Relaxed structures: Ba2IrO6

One point defect at a time was put into Ba2IrO6: Ba vacancy; Ba interstitial. The perfect cell has 72 atoms. Its lattice was held, and the atoms relaxed.

A neutral Ba vacancy in Ba2IrO6 (Fm-3m), 72-atom cell, relaxed in r2SCAN:
{"group": "F-43m", "cell": {"a": 16.341}, "sites": [["Ba", "4b", 0, 0, 0.5], ["Ba", "4c", 0.25, 0.25, 0.25], ["Ba", "4d", 0.25, 0.25, 0.75], ["Ba", "24f", 0, 0, 0.2457], ["Ba", "24g", 0.0033, 0.25, 0.25], ["Ir", "16e", 0.1234, 0.1234, 0.1234], ["Ir", "16e", 0.1249, 0.1249, 0.6249], ["O", "48h", 0.011, 0.1249, 0.6249], ["O", "48h", 0.0115, 0.1275, 0.1275], ["O", "48h", 0.1249, 0.1249, 0.7388], ["O", "48h", 0.1255, 0.1255, 0.2384]]}

A neutral Ba vacancy in Ba2IrO6 (Fm-3m), 72-atom cell, relaxed in PBEsol:
{"group": "F-43m", "cell": {"a": 16.158}, "sites": [["Ba", "4b", 0, 0, 0.5], ["Ba", "4c", 0.25, 0.25, 0.25], ["Ba", "4d", 0.25, 0.25, 0.75], ["Ba", "24f", 0, 0, 0.2456], ["Ba", "24g", 0.0033, 0.25, 0.25], ["Ir", "16e", 0.1236, 0.1236, 0.1236], ["Ir", "16e", 0.1248, 0.1248, 0.6248], ["O", "48h", 0.0095, 0.1249, 0.6249], ["O", "48h", 0.0101, 0.1276, 0.1276], ["O", "48h", 0.1248, 0.1248, 0.7402], ["O", "48h", 0.1256, 0.1256, 0.2399]]}

A neutral Ba interstitial in Ba2IrO6 (Fm-3m), 72-atom cell, relaxed in r2SCAN:
73
Lattice="0 8.1706 8.1706 8.1706 0 8.1706 8.1706 8.1706 0" pbc="T T T"
O 4.395 4.113 1.794
Ba 2.036 1.755 1.941
O 8.139 8.127 1.897
Ba 6.141 6.211 2.061
O 1.555 4.113 2.826
O 8.218 10.431 4.006
Ba 3.625 4.113 4.145
O 8.071 5.976 4.15
O 5.922 8.298 4.121
O 4.071 1.746 4.162
O 6.201 4.113 4.23
Ir 8.102 4.113 4.158
O 4.071 6.481 4.162
O 10.367 8.06 4.167
O 9.283 12.284 5.418
O 8.145 4.113 6.027
O 12.239 8.077 6.021
O 4.068 8.32 6.021
Ba 6.115 2.041 6.226
Ba 10.145 6.096 6.187
Ba 6.115 6.186 6.226
Ba 6.119 10.172 6.186
Ba 2.067 6.4 6.332
O 8.11 8.178 6.323
Ba 10.237 9.998 6.332
O 4.037 4.113 6.499
O 5.977 12.284 7.91
O 8.127 10.084 8.145
O 8.127 14.484 8.145
O 8.123 1.886 8.235
O 5.901 4.113 8.22
O 10.446 4.113 8.228
O 12.259 5.98 8.19
O 8.123 6.34 8.235
O 1.822 8.198 8.187
O 6.231 8.203 8.218
Ir 8.098 8.209 8.191
O 9.993 8.199 8.187
O 14.401 8.194 8.218
Ir 16.269 8.188 8.191
O 4.089 10.417 8.19
O 4.033 5.986 8.325
O 12.204 10.411 8.325
O 10.383 12.284 8.382
Ir 12.242 12.284 8.399
Ba 10.206 6.472 10.112
O 8.139 8.27 10.067
Ba 6.072 6.287 10.219
Ba 14.242 10.11 10.219
Ba 6.141 10.187 10.232
O 12.333 12.284 10.234
Ba 10.115 10.29 10.29
Ba 10.115 14.277 10.29
O 7.341 4.113 10.446
O 4.023 8.095 10.452
O 12.193 8.302 10.452
O 8.028 12.284 10.454
Ir 8.178 4.113 12.072
O 8.218 5.966 12.177
O 5.922 8.099 12.292
O 10.367 8.337 12.337
Ir 12.232 8.388 12.324
O 12.265 10.227 12.311
O 8.071 10.421 12.321
O 9.971 12.284 12.274
O 12.265 14.34 12.311
Ir 12.232 16.179 12.324
O 14.718 12.284 12.909
Ba 10.145 10.301 14.358
O 12.169 12.284 14.422
Ba 14.29 14.396 14.356
O 8.11 8.22 14.493
Ir 12.293 12.284 16.263

A neutral Ba interstitial in Ba2IrO6 (Fm-3m), 72-atom cell, relaxed in PBEsol:
73
Lattice="0 8.0791 8.0791 8.0791 0 8.0791 8.0791 8.0791 0" pbc="T T T"
O 4.379 4.067 1.787
Ba 2.012 1.712 1.931
O 8.055 8.026 1.894
Ba 6.074 6.146 2.044
O 1.525 4.067 2.743
O 8.124 10.29 3.926
O 4.035 1.735 4.114
Ba 3.558 4.067 4.085
Ir 8.006 4.067 4.116
O 7.975 5.933 4.107
O 4.035 6.399 4.114
O 10.228 7.967 4.127
O 5.879 8.218 4.076
O 6.107 4.067 4.214
O 9.203 12.146 5.351
O 8.07 4.067 5.987
O 12.104 7.984 5.981
O 4.025 8.229 5.981
Ba 10.03 6.023 6.124
Ba 6.049 10.048 6.124
Ba 6.046 2.022 6.157
Ba 6.046 6.112 6.157
O 8.023 8.084 6.226
Ba 2.053 6.328 6.263
Ba 10.133 9.886 6.263
O 3.964 4.067 6.413
O 5.932 12.146 7.791
O 8.045 9.996 8.046
O 8.045 14.297 8.046
O 8.036 1.885 8.149
O 5.858 4.067 8.101
O 12.128 5.935 8.098
O 8.036 6.249 8.149
O 1.829 8.109 8.091
O 6.144 8.116 8.124
Ir 8.013 8.12 8.094
O 9.908 8.105 8.091
O 14.223 8.097 8.124
Ir 16.092 8.094 8.094
O 4.048 10.279 8.098
O 10.311 4.067 8.15
O 3.989 5.941 8.232
O 12.069 10.272 8.232
O 10.244 12.146 8.319
Ir 12.108 12.146 8.311
Ba 10.092 6.422 10.01
O 8.055 8.188 9.973
Ba 6.006 6.238 10.097
Ba 14.085 9.975 10.097
Ba 6.074 10.067 10.123
O 12.221 12.146 10.144
Ba 9.999 10.181 10.178
Ba 9.999 14.112 10.178
O 7.186 4.067 10.325
O 3.973 7.993 10.317
O 12.052 8.221 10.317
O 7.91 12.146 10.32
Ir 8.079 4.067 11.925
O 8.124 5.924 12.005
O 9.875 12.146 12.121
O 5.879 7.996 12.155
O 10.228 8.247 12.207
Ir 12.094 8.305 12.192
O 12.127 10.145 12.18
O 7.975 10.281 12.186
O 12.127 14.148 12.18
Ir 12.094 15.988 12.192
O 14.558 12.146 12.819
Ba 10.03 10.19 14.204
O 12.008 12.146 14.236
Ba 14.128 14.245 14.203
O 8.023 8.13 14.305
Ir 12.157 12.146 16.078
